Relaxed structures from a DFT study of Fe on Ga's site at the inversion domain boundary of the type IDB* on (10-10) in GaN (P63mc)

They can include metastable forms and reference structures, such as a clean host or a free molecule. Learned potentials proposed many of the starting structures, and made any amorphous part.

A guest at one site (FeGa143N144, net moment 5 μB), relaxed in r2SCAN:
288
Lattice="9.551 0 0 0 10.3685 0 0 0 33.1744" pbc="T T T"
N 3.199 3.2 0.864
N 6.367 3.193 0.874
N 9.535 3.2 0.864
Ga 6.367 5.146 0.875
Ga 3.185 5.151 0.874
Ga 9.549 5.151 0.874
N 3.185 8.376 0.873
N 6.367 8.378 0.874
N 9.549 8.376 0.873
Ga 3.186 10.33 0.873
Ga 6.367 10.332 0.874
Ga 9.548 10.331 0.873
N 1.592 0.59 1.794
N 4.776 0.601 1.794
N 7.958 0.601 1.794
Fe 1.592 2.557 1.793
Ga 4.777 2.554 1.793
Ga 7.957 2.554 1.793
N 1.592 5.787 1.794
N 4.776 5.787 1.795
N 7.958 5.787 1.795
Ga 1.592 7.742 1.792
Ga 4.776 7.739 1.792
Ga 7.958 7.739 1.792
N 4.775 3.194 3.632
N 7.959 3.194 3.632
Ga 4.776 5.149 3.635
Ga 7.959 5.149 3.635
Ga 1.592 5.152 3.637
N 1.592 8.377 3.634
N 4.775 8.379 3.632
N 7.959 8.379 3.632
Ga 1.592 10.332 3.638
Ga 4.775 10.333 3.634
Ga 7.959 10.333 3.634
N 1.592 3.201 3.652
Ga 3.186 2.55 4.547
Ga 6.367 2.551 4.545
Ga 9.548 2.55 4.547
Ga 3.184 7.736 4.544
Ga 6.367 7.735 4.543
Ga 9.55 7.736 4.544
N -0.001 0.601 4.553
N 3.184 0.601 4.553
N 6.367 0.601 4.552
N 3.185 5.786 4.552
N 6.367 5.785 4.552
N 9.549 5.786 4.552
N 3.186 3.202 6.389
N 6.367 3.203 6.386
N 9.548 3.202 6.389
Ga -0.001 5.147 6.4
Ga 3.184 5.147 6.4
Ga 6.367 5.148 6.4
N 0 8.387 6.385
N 3.184 8.387 6.385
N 6.367 8.387 6.385
Ga -0.001 10.332 6.401
Ga 3.184 10.332 6.401
Ga 6.367 10.332 6.4
N 1.592 0.592 7.281
N 4.776 0.591 7.282
N 7.958 0.591 7.282
Ga 1.592 2.573 7.273
Ga 4.777 2.572 7.275
Ga 7.958 2.572 7.275
N 1.592 5.775 7.281
N 4.775 5.776 7.281
N 7.959 5.776 7.281
Ga 1.592 7.757 7.272
Ga 4.775 7.757 7.273
Ga 7.959 7.757 7.273
Ga 1.592 0.658 9.228
Ga 4.775 0.657 9.228
Ga 7.959 0.657 9.229
N 1.592 2.639 9.219
N 4.776 2.638 9.221
N 7.958 2.638 9.221
Ga 1.592 5.841 9.227
Ga 4.775 5.842 9.228
Ga 7.959 5.842 9.228
N 1.592 7.823 9.219
N 4.775 7.823 9.219
N 7.959 7.823 9.219
N 0 0.027 10.115
N 3.183 0.027 10.115
N 6.367 0.027 10.116
Ga 0 3.267 10.101
Ga 3.183 3.267 10.101
Ga 6.367 3.267 10.102
N 0 5.212 10.115
N 3.183 5.212 10.115
N 6.367 5.212 10.115
Ga 0 8.451 10.1
Ga 3.183 8.451 10.1
Ga 6.367 8.451 10.101
N 0 2.629 11.948
N 3.183 2.629 11.948
N 6.367 2.629 11.949
N 0 7.814 11.948
N 3.183 7.814 11.948
N 6.367 7.814 11.948
Ga 0 0.679 11.956
Ga 3.183 0.679 11.956
Ga 6.367 0.679 11.957
Ga 0 5.864 11.956
Ga 3.183 5.864 11.956
Ga 6.367 5.864 11.956
N 1.592 0.036 12.868
N 4.775 0.036 12.868
N 7.959 0.036 12.868
Ga 1.592 3.266 12.865
Ga 4.775 3.266 12.865
Ga 7.959 3.266 12.865
N 1.592 5.22 12.867
N 4.775 5.22 12.867
N 7.959 5.22 12.867
Ga 1.592 8.45 12.865
Ga 4.775 8.45 12.865
Ga 7.959 8.45 12.865
Ga 1.592 0.676 14.707
Ga 4.775 0.676 14.707
Ga 7.959 0.676 14.707
N 1.592 2.629 14.705
N 4.775 2.629 14.705
N 7.959 2.629 14.705
Ga 1.592 5.86 14.706
Ga 4.775 5.86 14.707
Ga 7.959 5.86 14.707
N 1.592 7.813 14.705
N 4.775 7.813 14.705
N 7.959 7.813 14.705
N 0 0.036 15.624
N 3.183 0.036 15.624
N 6.367 0.036 15.624
Ga 0 3.267 15.623
Ga 3.183 3.267 15.623
Ga 6.367 3.267 15.623
N 0 5.221 15.624
N 3.183 5.221 15.624
N 6.367 5.221 15.624
Ga 0 8.451 15.623
Ga 3.183 8.451 15.623
Ga 6.367 8.451 15.623
Ga 0 0.675 17.463
Ga 3.184 0.675 17.463
Ga 6.367 0.675 17.463
N 0 2.629 17.462
N 3.184 2.629 17.462
N 6.367 2.629 17.462
Ga 0 5.859 17.462
Ga 3.184 5.859 17.462
Ga 6.367 5.859 17.462
N 0 7.813 17.462
N 3.184 7.813 17.462
N 6.367 7.813 17.462
N 1.592 0.037 18.381
N 4.775 0.037 18.381
N 7.959 0.037 18.381
Ga 1.592 3.268 18.379
Ga 4.775 3.268 18.379
Ga 7.959 3.268 18.379
N 1.592 5.221 18.381
N 4.775 5.221 18.381
N 7.959 5.221 18.381
Ga 1.592 8.452 18.379
Ga 4.775 8.452 18.379
Ga 7.959 8.452 18.379
Ga 1.592 0.674 20.221
Ga 4.775 0.674 20.221
Ga 7.959 0.674 20.221
N 1.592 2.628 20.218
N 4.775 2.628 20.218
N 7.959 2.628 20.218
Ga 1.592 5.858 20.221
Ga 4.775 5.858 20.221
Ga 7.959 5.858 20.221
N 1.592 7.813 20.218
N 4.775 7.813 20.218
N 7.959 7.813 20.218
N 0 0.037 21.137
N 3.184 0.037 21.137
N 6.367 0.037 21.138
Ga 0 3.272 21.129
Ga 3.183 3.272 21.129
Ga 6.367 3.272 21.129
N 0 5.222 21.137
N 3.184 5.222 21.137
N 6.367 5.222 21.137
Ga 0 8.456 21.129
Ga 3.184 8.456 21.129
Ga 6.367 8.456 21.129
Ga 0 0.675 22.985
Ga 3.183 0.675 22.985
Ga 6.367 0.675 22.985
N 0 2.62 22.97
N 3.183 2.62 22.97
N 6.367 2.62 22.97
Ga 0 5.859 22.985
Ga 3.183 5.859 22.985
Ga 6.367 5.859 22.985
N 0 7.804 22.97
N 3.183 7.804 22.97
N 6.367 7.804 22.97
N 1.592 0.047 23.866
N 4.775 0.047 23.866
N 7.959 0.047 23.866
Ga 1.592 3.25 23.857
Ga 4.775 3.25 23.857
Ga 7.959 3.25 23.857
N 1.592 5.231 23.866
N 4.775 5.231 23.866
N 7.959 5.231 23.866
Ga 1.592 8.434 23.858
Ga 4.775 8.434 23.858
Ga 7.959 8.434 23.858
N 1.592 3.183 25.804
N 4.775 3.183 25.803
N 7.959 3.183 25.803
Ga 1.592 5.164 25.813
Ga 4.775 5.164 25.813
Ga 7.959 5.164 25.813
N 1.592 8.367 25.804
N 4.775 8.367 25.804
N 7.959 8.367 25.804
Ga 1.592 10.349 25.813
Ga 4.775 10.349 25.813
Ga 7.959 10.349 25.813
N 0 0.61 26.7
N 3.183 0.61 26.7
N 6.367 0.61 26.7
Ga 0 2.555 26.685
Ga 3.183 2.555 26.685
Ga 6.367 2.555 26.684
N 0 5.794 26.7
N 3.184 5.794 26.7
N 6.367 5.794 26.7
Ga 0 7.739 26.686
Ga 3.183 7.739 26.686
Ga 6.367 7.739 26.685
N 0 3.193 28.532
N 3.183 3.193 28.532
N 6.367 3.193 28.53
Ga 0 5.143 28.541
Ga 3.184 5.143 28.541
Ga 6.367 5.143 28.541
N 0 8.377 28.533
N 3.184 8.377 28.533
N 6.367 8.377 28.533
Ga 0 10.327 28.541
Ga 3.183 10.327 28.541
Ga 6.367 10.326 28.541
Ga 1.592 2.556 29.449
Ga 4.776 2.556 29.447
Ga 7.958 2.556 29.447
Ga 4.775 7.74 29.45
Ga 7.959 7.74 29.45
N 1.592 0.602 29.453
N 4.776 0.601 29.452
N 7.959 0.601 29.452
N 1.592 5.786 29.452
N 4.776 5.786 29.453
N 7.959 5.786 29.453
Ga 1.592 7.741 29.45
N 1.592 3.193 31.289
N 4.777 3.193 31.286
N 7.957 3.193 31.286
Ga 1.592 5.147 31.292
Ga 4.776 5.146 31.292
Ga 7.959 5.146 31.292
N 1.592 8.378 31.29
N 4.776 8.378 31.29
N 7.958 8.378 31.29
Ga 1.592 10.331 31.292
Ga 4.776 10.331 31.291
Ga 7.958 10.331 31.291
N 3.184 0.602 32.209
N 6.367 0.602 32.21
N 9.55 0.601 32.209
Ga 3.185 2.555 32.205
Ga 6.367 2.556 32.209
Ga 9.549 2.555 32.205
N 0 5.787 32.208
N 3.183 5.787 32.208
N 6.367 5.785 32.211
Ga 0 7.74 32.208
Ga 3.184 7.74 32.208
Ga 6.367 7.739 32.209

A guest at one site (FeGa143N144, net moment 5 μB), relaxed in r2SCAN:
288
Lattice="9.551 0 0 0 10.3685 0 0 0 33.1744" pbc="T T T"
N 0 3.191 0.872
N 3.184 3.191 0.872
N 6.367 3.191 0.87
Ga 0 5.145 0.874
Ga 3.184 5.145 0.875
Ga 6.367 5.145 0.874
N 0 8.375 0.873
N 3.184 8.375 0.873
N 6.368 8.375 0.873
Ga 0 10.329 0.874
Ga 3.184 10.329 0.874
Ga 6.368 10.329 0.873
N 1.592 0.599 1.793
N 4.776 0.598 1.791
N 7.959 0.598 1.791
Ga 1.592 2.552 1.79
Ga 4.776 2.552 1.788
Ga 7.959 2.552 1.788
N 1.592 5.783 1.793
N 4.776 5.783 1.793
N 7.959 5.783 1.793
Ga 1.592 7.736 1.791
Ga 4.776 7.736 1.791
Ga 7.959 7.736 1.791
N 1.592 3.191 3.63
N 4.777 3.191 3.626
N 7.958 3.191 3.626
Ga 1.592 5.146 3.633
Ga 4.776 5.145 3.633
Ga 7.959 5.145 3.633
N 1.592 8.376 3.63
N 4.776 8.376 3.63
N 7.959 8.376 3.63
Ga 1.592 10.33 3.633
Ga 4.777 10.33 3.632
Ga 7.958 10.33 3.632
N -0.001 0.598 4.549
N 3.185 0.598 4.549
Ga 3.185 2.548 4.54
Ga 6.368 2.55 4.542
Ga 9.55 2.548 4.54
N 0 5.782 4.55
N 3.184 5.783 4.55
Ga 0 7.732 4.541
Ga 3.184 7.732 4.541
Ga 6.368 7.732 4.542
N 6.368 0.599 4.55
N 6.368 5.782 4.551
N 3.201 3.201 6.374
N 6.367 3.201 6.384
N 9.534 3.2 6.374
Ga 3.185 5.144 6.398
Ga 6.367 5.145 6.399
Ga 9.55 5.144 6.398
N 3.185 8.386 6.382
N 6.368 8.385 6.383
N 9.55 8.386 6.382
Ga 3.19 10.331 6.395
Ga 6.368 10.33 6.398
Ga 9.546 10.331 6.395
N 1.592 0.574 7.282
N 4.778 0.59 7.281
N 7.958 0.59 7.281
Fe 1.592 2.575 7.287
Ga 4.779 2.572 7.272
Ga 7.956 2.572 7.272
N 1.592 5.775 7.278
N 4.776 5.775 7.282
N 7.959 5.775 7.282
Ga 1.592 7.76 7.271
Ga 4.776 7.756 7.271
Ga 7.959 7.756 7.271
Ga 1.592 0.666 9.225
Ga 4.776 0.658 9.227
Ga 7.959 0.658 9.227
N 1.592 2.646 9.245
N 4.776 2.639 9.22
N 7.959 2.639 9.22
Ga 1.592 5.838 9.225
Ga 4.776 5.843 9.228
Ga 7.959 5.843 9.228
N 1.592 7.821 9.218
N 4.775 7.825 9.218
N 7.96 7.825 9.218
N 0.002 0.032 10.113
N 3.182 0.032 10.113
N 6.368 0.029 10.116
Ga 3.191 3.269 10.112
Ga 6.368 3.268 10.102
Ga 9.544 3.27 10.112
N 0 5.213 10.117
N 3.184 5.213 10.117
N 6.367 5.213 10.116
Ga 0.002 8.453 10.098
Ga 3.182 8.453 10.098
Ga 6.368 8.452 10.1
N 0 7.817 11.947
N 3.184 7.817 11.947
N 6.367 7.816 11.948
Ga 0 0.681 11.956
Ga 3.184 0.681 11.957
Ga 6.367 0.681 11.957
N 3.187 2.631 11.957
N 6.367 2.631 11.95
N 9.548 2.631 11.957
Ga 0 5.867 11.957
Ga 3.184 5.867 11.957
Ga 6.367 5.866 11.957
N 1.592 0.038 12.868
N 4.776 0.038 12.868
N 7.959 0.038 12.868
Ga 1.592 3.268 12.868
Ga 4.778 3.268 12.87
Ga 7.957 3.268 12.87
N 1.592 5.223 12.868
N 4.776 5.223 12.869
N 7.959 5.223 12.869
Ga 1.592 8.452 12.865
Ga 4.776 8.452 12.865
Ga 7.959 8.452 12.865
Ga 1.592 0.677 14.707
Ga 4.776 0.677 14.708
Ga 7.959 0.677 14.708
N 1.592 2.631 14.708
N 4.776 2.63 14.709
N 7.958 2.63 14.709
Ga 1.592 5.862 14.708
Ga 4.776 5.862 14.708
Ga 7.959 5.862 14.708
N 1.592 7.815 14.705
N 4.776 7.815 14.705
N 7.959 7.815 14.705
N 0 0.038 15.625
N 3.184 0.038 15.625
N 6.367 0.038 15.625
Ga 0 3.269 15.625
Ga 3.184 3.269 15.625
Ga 6.367 3.269 15.627
N 0 5.222 15.625
N 3.184 5.222 15.625
N 6.367 5.222 15.626
Ga 0 8.453 15.624
Ga 3.184 8.453 15.624
Ga 6.367 8.453 15.624
Ga 0 0.676 17.464
Ga 3.184 0.676 17.464
Ga 6.367 0.676 17.464
N 0 2.63 17.464
N 3.184 2.63 17.464
N 6.367 2.629 17.465
Ga 0 5.86 17.464
Ga 3.184 5.86 17.464
Ga 6.367 5.861 17.464
N 0 7.814 17.462
N 3.184 7.814 17.462
N 6.367 7.814 17.462
N 1.592 0.038 18.382
N 4.775 0.038 18.382
N 7.959 0.037 18.382
Ga 1.592 3.269 18.381
Ga 4.775 3.269 18.381
Ga 7.959 3.269 18.381
N 1.592 5.222 18.382
N 4.775 5.222 18.382
N 7.959 5.222 18.382
Ga 1.592 8.453 18.38
Ga 4.775 8.453 18.38
Ga 7.959 8.453 18.38
Ga 1.592 0.674 20.222
Ga 4.776 0.674 20.222
Ga 7.959 0.674 20.222
N 1.592 2.629 20.22
N 4.775 2.629 20.22
N 7.959 2.629 20.22
Ga 1.592 5.859 20.222
Ga 4.776 5.859 20.222
Ga 7.959 5.859 20.222
N 1.592 7.813 20.219
N 4.776 7.813 20.219
N 7.959 7.813 20.219
N 0 0.038 21.139
N 3.184 0.038 21.139
N 6.367 0.038 21.139
Ga 0 3.272 21.131
Ga 3.184 3.272 21.131
Ga 6.367 3.272 21.131
N 0 5.222 21.139
N 3.184 5.222 21.139
N 6.367 5.222 21.139
Ga 0 8.456 21.131
Ga 3.184 8.456 21.131
Ga 6.367 8.456 21.131
Ga 0 0.675 22.986
Ga 3.184 0.675 22.986
Ga 6.367 0.675 22.986
N 0 2.619 22.972
N 3.184 2.619 22.972
N 6.367 2.619 22.972
Ga 0 5.859 22.986
Ga 3.184 5.859 22.986
Ga 6.367 5.859 22.986
N 0 7.804 22.971
N 3.184 7.804 22.971
N 6.367 7.804 22.971
N 1.592 0.046 23.867
N 4.776 0.046 23.867
N 7.959 0.046 23.867
Ga 1.592 3.249 23.859
Ga 4.776 3.249 23.859
Ga 7.959 3.249 23.859
N 1.592 5.231 23.868
N 4.776 5.231 23.868
N 7.959 5.231 23.868
Ga 1.592 8.434 23.859
Ga 4.776 8.434 23.859
Ga 7.959 8.434 23.859
N 1.592 3.182 25.805
N 4.776 3.182 25.805
N 7.959 3.182 25.805
Ga 1.592 5.164 25.814
Ga 4.776 5.164 25.814
Ga 7.959 5.164 25.814
N 1.592 8.366 25.805
N 4.776 8.366 25.805
N 7.959 8.367 25.805
Ga 1.592 10.348 25.814
Ga 4.776 10.348 25.814
Ga 7.959 10.348 25.814
N 0 0.609 26.701
N 3.184 0.609 26.701
N 6.367 0.609 26.701
Ga 0 2.554 26.686
Ga 3.184 2.554 26.686
Ga 6.367 2.554 26.686
N 0 5.793 26.701
N 3.184 5.793 26.701
N 6.367 5.793 26.701
Ga 0 7.738 26.686
Ga 3.184 7.738 26.686
Ga 6.367 7.738 26.686
N 0 3.191 28.534
N 3.184 3.191 28.534
N 6.367 3.191 28.534
Ga 0 5.141 28.542
Ga 3.184 5.141 28.542
Ga 6.367 5.141 28.542
N 0 8.375 28.534
N 3.184 8.375 28.534
N 6.367 8.375 28.534
Ga 0 10.325 28.542
Ga 3.184 10.325 28.542
Ga 6.367 10.325 28.542
N 1.592 0.6 29.453
N 4.776 0.6 29.453
N 7.959 0.6 29.453
Ga 1.592 2.555 29.45
Ga 4.775 2.555 29.45
Ga 7.959 2.555 29.45
N 1.592 5.784 29.453
N 4.776 5.784 29.453
N 7.959 5.784 29.453
Ga 1.592 7.739 29.451
Ga 4.776 7.739 29.451
Ga 7.959 7.739 29.451
N 1.592 3.191 31.29
N 4.775 3.191 31.29
N 7.96 3.191 31.29
Ga 1.592 5.144 31.293
Ga 4.776 5.144 31.293
Ga 7.959 5.144 31.293
N 1.592 8.376 31.291
N 4.776 8.376 31.291
N 7.959 8.376 31.291
Ga 1.592 10.329 31.292
Ga 4.775 10.329 31.292
Ga 7.959 10.329 31.292
N 0 0.599 32.21
N 3.184 0.599 32.21
N 6.367 0.599 32.209
Ga 0 2.553 32.209
Ga 3.184 2.553 32.209
Ga 6.367 2.553 32.207
N 0 5.784 32.21
N 3.184 5.784 32.21
N 6.367 5.784 32.21
Ga 0 7.737 32.209
Ga 3.184 7.737 32.209
Ga 6.367 7.737 32.209

A guest at one site (FeGa143N144, net moment 5 μB), relaxed in r2SCAN:
288
Lattice="9.551 0 0 0 10.3685 0 0 0 33.1744" pbc="T T T"
N 0 3.192 0.873
N 3.184 3.192 0.873
N 6.367 3.192 0.873
Ga 0 5.145 0.874
Ga 3.184 5.146 0.874
Ga 6.367 5.146 0.874
N 0 8.377 0.873
N 3.184 8.376 0.872
N 6.367 8.376 0.872
Ga 0 10.331 0.874
Ga 3.185 10.33 0.871
Ga 6.366 10.33 0.871
N 1.594 0.6 1.788
N 4.776 0.6 1.792
N 7.957 0.6 1.788
Ga 1.592 2.552 1.79
Ga 4.776 2.553 1.791
Ga 7.959 2.552 1.79
N 1.592 5.784 1.792
N 4.776 5.784 1.793
N 7.959 5.784 1.792
Ga 1.592 7.737 1.789
Ga 4.776 7.737 1.791
Ga 7.959 7.737 1.789
N 1.594 3.194 3.629
N 4.776 3.192 3.63
N 7.957 3.194 3.629
Ga 1.593 5.147 3.632
Ga 4.776 5.147 3.633
Ga 7.958 5.147 3.632
N 1.592 8.376 3.628
N 4.776 8.377 3.63
N 7.959 8.376 3.628
Ga 1.594 10.331 3.629
Ga 4.775 10.331 3.632
Ga 7.957 10.331 3.629
N 0 0.607 4.528
N 3.184 0.599 4.55
N 6.367 0.599 4.55
Ga 3.184 2.549 4.542
Ga 6.367 2.549 4.542
Ga 0 2.553 4.539
N 0 5.781 4.548
Ga 0 7.732 4.538
Ga 3.183 7.734 4.542
Ga 6.368 7.734 4.542
N 3.184 5.784 4.551
N 6.367 5.784 4.551
N 0 3.202 6.383
N 3.184 3.201 6.383
N 6.367 3.201 6.383
Ga 0 5.149 6.399
Ga 3.184 5.146 6.398
Ga 6.367 5.146 6.398
N 0 8.369 6.382
N 3.184 8.385 6.383
N 6.367 8.385 6.383
Fe 0 10.333 6.397
Ga 3.186 10.329 6.397
Ga 6.365 10.329 6.397
N 1.606 0.591 7.293
N 4.776 0.589 7.281
N 7.945 0.591 7.292
Ga 1.592 2.574 7.274
Ga 4.776 2.569 7.271
Ga 7.959 2.574 7.274
N 1.594 5.771 7.282
N 4.776 5.774 7.281
N 7.957 5.771 7.282
Ga 1.593 7.755 7.272
Ga 4.776 7.755 7.272
Ga 7.958 7.755 7.272
Ga 1.596 0.662 9.236
Ga 4.776 0.656 9.227
Ga 7.955 0.662 9.235
N 1.59 2.642 9.221
N 4.776 2.638 9.218
N 7.961 2.642 9.221
Ga 1.592 5.842 9.228
Ga 4.776 5.842 9.227
Ga 7.959 5.842 9.228
N 1.592 7.823 9.218
N 4.776 7.823 9.218
N 7.959 7.824 9.218
N 0 0.03 10.117
N 3.186 0.027 10.12
N 6.365 0.027 10.12
Ga 0 3.27 10.103
Ga 3.185 3.268 10.101
Ga 6.366 3.268 10.101
N 0 5.214 10.116
N 3.184 5.212 10.116
N 6.367 5.212 10.116
Ga 0 8.454 10.099
Ga 3.184 8.451 10.101
Ga 6.367 8.451 10.101
N 0 2.63 11.95
N 3.184 2.63 11.949
N 6.367 2.63 11.949
N 0 7.815 11.947
N 3.184 7.814 11.949
N 6.367 7.814 11.949
Ga 0 0.68 11.958
Ga 3.185 0.68 11.96
Ga 6.366 0.68 11.96
Ga 0 5.866 11.957
Ga 3.184 5.864 11.957
Ga 6.367 5.864 11.957
N 1.592 0.037 12.869
N 4.776 0.036 12.871
N 7.959 0.037 12.869
Ga 1.592 3.267 12.866
Ga 4.776 3.267 12.866
Ga 7.959 3.267 12.866
N 1.592 5.221 12.868
N 4.776 5.221 12.868
N 7.959 5.221 12.868
Ga 1.592 8.451 12.865
Ga 4.776 8.451 12.866
Ga 7.959 8.451 12.865
Ga 1.592 0.676 14.708
Ga 4.776 0.676 14.709
Ga 7.959 0.676 14.708
N 1.592 2.63 14.706
N 4.776 2.629 14.706
N 7.959 2.63 14.706
Ga 1.592 5.861 14.707
Ga 4.776 5.861 14.708
Ga 7.959 5.861 14.707
N 1.592 7.814 14.705
N 4.776 7.814 14.706
N 7.959 7.814 14.705
N 0 0.037 15.625
N 3.184 0.037 15.626
N 6.368 0.037 15.626
Ga 0 3.268 15.624
Ga 3.184 3.268 15.624
Ga 6.367 3.268 15.624
N 0 5.221 15.625
N 3.184 5.221 15.625
N 6.368 5.221 15.625
Ga 0 8.452 15.624
Ga 3.184 8.452 15.624
Ga 6.368 8.452 15.624
Ga 0 0.675 17.464
Ga 3.184 0.675 17.464
Ga 6.368 0.675 17.464
N 0 2.629 17.463
N 3.184 2.629 17.463
N 6.367 2.629 17.463
Ga 0 5.86 17.463
Ga 3.184 5.86 17.464
Ga 6.367 5.86 17.464
N 0 7.813 17.462
N 3.184 7.813 17.462
N 6.367 7.813 17.462
N 1.592 0.037 18.382
N 4.776 0.037 18.382
N 7.959 0.037 18.382
Ga 1.592 3.268 18.38
Ga 4.776 3.268 18.38
Ga 7.959 3.268 18.38
N 1.592 5.221 18.381
N 4.776 5.221 18.381
N 7.959 5.221 18.381
Ga 1.592 8.452 18.38
Ga 4.776 8.452 18.38
Ga 7.959 8.452 18.38
Ga 1.592 0.674 20.222
Ga 4.776 0.674 20.222
Ga 7.959 0.674 20.222
N 1.592 2.628 20.219
N 4.776 2.628 20.219
N 7.959 2.628 20.219
Ga 1.592 5.858 20.222
Ga 4.776 5.858 20.222
Ga 7.959 5.858 20.222
N 1.592 7.813 20.219
N 4.776 7.813 20.219
N 7.959 7.813 20.219
N 0 0.037 21.138
N 3.184 0.037 21.138
N 6.367 0.037 21.138
Ga 0 3.272 21.13
Ga 3.184 3.272 21.13
Ga 6.367 3.272 21.13
N 0 5.222 21.138
N 3.184 5.222 21.138
N 6.367 5.222 21.138
Ga 0 8.456 21.13
Ga 3.184 8.456 21.13
Ga 6.367 8.456 21.13
Ga 0 0.675 22.986
Ga 3.184 0.675 22.986
Ga 6.367 0.675 22.986
N 0 2.619 22.971
N 3.184 2.619 22.971
N 6.367 2.619 22.971
Ga 0 5.859 22.986
Ga 3.184 5.859 22.986
Ga 6.367 5.859 22.986
N 0 7.804 22.971
N 3.184 7.804 22.971
N 6.367 7.804 22.971
N 1.592 0.046 23.867
N 4.776 0.046 23.867
N 7.959 0.046 23.867
Ga 1.592 3.249 23.858
Ga 4.776 3.249 23.858
Ga 7.959 3.249 23.858
N 1.592 5.231 23.867
N 4.776 5.231 23.867
N 7.959 5.231 23.867
Ga 1.592 8.434 23.858
Ga 4.776 8.434 23.858
Ga 7.959 8.434 23.858
N 1.592 3.183 25.805
N 4.776 3.183 25.805
N 7.959 3.183 25.805
Ga 1.592 5.164 25.814
Ga 4.776 5.164 25.814
Ga 7.959 5.164 25.814
N 1.592 8.367 25.805
N 4.776 8.367 25.805
N 7.959 8.367 25.805
Ga 1.592 10.348 25.813
Ga 4.776 10.348 25.813
Ga 7.959 10.348 25.813
N 0 0.61 26.7
N 3.184 0.61 26.7
N 6.367 0.61 26.7
Ga 0 2.554 26.686
Ga 3.184 2.554 26.686
Ga 6.367 2.554 26.686
N 0 5.794 26.701
N 3.184 5.794 26.701
N 6.367 5.794 26.701
Ga 0 7.739 26.686
Ga 3.184 7.739 26.686
Ga 6.367 7.739 26.686
N 0 3.192 28.534
N 3.184 3.192 28.533
N 6.368 3.192 28.534
Ga 0 5.142 28.542
Ga 3.184 5.142 28.542
Ga 6.367 5.142 28.542
N 0 8.376 28.533
N 3.184 8.376 28.533
N 6.367 8.376 28.533
Ga 0 10.326 28.541
Ga 3.184 10.326 28.541
Ga 6.368 10.326 28.541
Ga 4.776 7.739 29.45
N 1.592 0.601 29.453
N 4.776 0.601 29.452
N 7.959 0.601 29.453
Ga 1.592 2.555 29.45
Ga 4.776 2.555 29.45
Ga 7.959 2.555 29.45
N 1.592 5.785 29.453
N 4.776 5.785 29.453
N 7.959 5.785 29.453
Ga 1.592 7.739 29.45
Ga 7.959 7.739 29.45
N 1.592 3.192 31.291
N 4.776 3.192 31.29
N 7.959 3.192 31.291
Ga 1.592 5.145 31.292
Ga 4.776 5.145 31.292
Ga 7.959 5.145 31.292
N 1.592 8.376 31.29
N 4.776 8.376 31.29
N 7.959 8.376 31.29
Ga 1.592 10.33 31.292
Ga 4.776 10.329 31.29
Ga 7.959 10.33 31.292
N 0 0.6 32.209
N 3.184 0.6 32.208
N 6.367 0.6 32.208
Ga 0 2.554 32.209
Ga 3.184 2.554 32.209
Ga 6.367 2.554 32.209
N 0 5.784 32.21
N 3.184 5.784 32.21
N 6.367 5.784 32.21
Ga 0 7.738 32.209
Ga 3.184 7.738 32.208
Ga 6.367 7.738 32.208
